Relaxed crystal structures

Pr2Co2Al (Immm), relaxed in PBE:
{"group": "Immm", "cell": {"a": 4.025, "b": 5.618, "c": 8.987}, "sites": [["Pr", "4i", 0, 0, 0.3014], ["Co", "4g", 0, 0.2715, 0], ["Al", "2b", 0, 0.5, 0.5]]}

PrCoAl4 (Pmma), relaxed in PBE:
{"group": "Pmma", "cell": {"a": 7.707, "b": 4.042, "c": 6.924}, "sites": [["Pr", "2e", 0.25, 0, 0.3841], ["Co", "2e", 0.25, 0, 0.8175], ["Al", "2a", 0, 0, 0], ["Al", "2f", 0.25, 0.5, 0.0418], ["Al", "4j", 0.071, 0.5, 0.7019]]}

LiCoAl2 (Fm-3m), relaxed in PBE:
{"group": "Fm-3m", "cell": {"a": 5.859}, "sites": [["Co", "4a", 0, 0, 0], ["Li", "4b", 0.5, 0.5, 0.5], ["Al", "8c", 0.25, 0.25, 0.25]]}

LiCoAl2 (P4/mmm), relaxed in PBE:
{"group": "P4/mmm", "cell": {"a": 2.927, "c": 6.186}, "sites": [["Co", "1a", 0, 0, 0], ["Li", "1b", 0, 0, 0.5], ["Al", "2h", 0.5, 0.5, 0.222]]}

Li6CoAl3 (P4/mmm), relaxed in PBE:
{"group": "P4/mmm", "cell": {"a": 2.889, "c": 19.461}, "sites": [["Co", "1a", 0, 0, 0], ["Al", "2h", 0.5, 0.5, 0.0723], ["Li", "2g", 0, 0, 0.1705], ["Li", "2h", 0.5, 0.5, 0.2836], ["Li", "2g", 0, 0, 0.4005], ["Al", "1d", 0.5, 0.5, 0.5]]}

Li6CoAl3 (Pmm2), relaxed in PBE:
{"group": "Pmm2", "cell": {"a": 4.166, "b": 4.186, "c": 18.235}, "sites": [["Co", "1a", 0, 0, 0], ["Co", "1d", 0.5, 0.5, 0.0004], ["Al", "1b", 0, 0.5, 0.0755], ["Al", "1c", 0.5, 0, 0.0753], ["Li", "1a", 0, 0, 0.1767], ["Li", "1d", 0.5, 0.5, 0.1735], ["Li", "1b", 0, 0.5, 0.2853], ["Li", "1c", 0.5, 0, 0.2881], ["Al", "1a", 0, 0, 0.389], ["Li", "1d", 0.5, 0.5, 0.3894], ["Al", "1c", 0.5, 0, 0.4837], ["Li", "1b", 0, 0.5, 0.4844], ["Li", "1a", 0, 0, 0.5864], ["Li", "1d", 0.5, 0.5, 0.5892], ["Li", "1b", 0, 0.5, 0.7117], ["Li", "1c", 0.5, 0, 0.705], ["Li", "1a", 0, 0, 0.8249], ["Li", "1d", 0.5, 0.5, 0.8247], ["Al", "1b", 0, 0.5, 0.9246], ["Al", "1c", 0.5, 0, 0.9253]]}

Li9Co2Al3 (P4/mmm), relaxed in PBE:
{"group": "P4/mmm", "cell": {"a": 2.876, "c": 27.917}, "sites": [["Al", "1a", 0, 0, 0], ["Co", "2h", 0.5, 0.5, 0.0518], ["Al", "2g", 0, 0, 0.1021], ["Li", "2h", 0.5, 0.5, 0.1705], ["Li", "2g", 0, 0, 0.25], ["Li", "2h", 0.5, 0.5, 0.3324], ["Li", "2g", 0, 0, 0.4163], ["Li", "1d", 0.5, 0.5, 0.5]]}

PrMgAl (P-62m), relaxed in PBE:
{"group": "P-62m", "cell": {"a": 7.604, "c": 4.655}, "sites": [["Pr", "3f", 0.5726, 0, 0], ["Mg", "3g", 0.2409, 0, 0.5], ["Al", "2d", "1/3", "2/3", 0.5], ["Al", "1a", 0, 0, 0]]}

Li6CoAl3 (P4mm), relaxed in PBE:
{"group": "P4mm", "cell": {"a": 2.897, "c": 19.246}, "sites": [["Co", "1a", 0, 0, 0], ["Al", "1b", 0.5, 0.5, 0.0731], ["Li", "1a", 0, 0, 0.1702], ["Li", "1b", 0.5, 0.5, 0.279], ["Al", "1a", 0, 0, 0.3768], ["Li", "1b", 0.5, 0.5, 0.4762], ["Li", "1a", 0, 0, 0.5962], ["Li", "1b", 0.5, 0.5, 0.7143], ["Li", "1a", 0, 0, 0.829], ["Al", "1b", 0.5, 0.5, 0.9275]]}
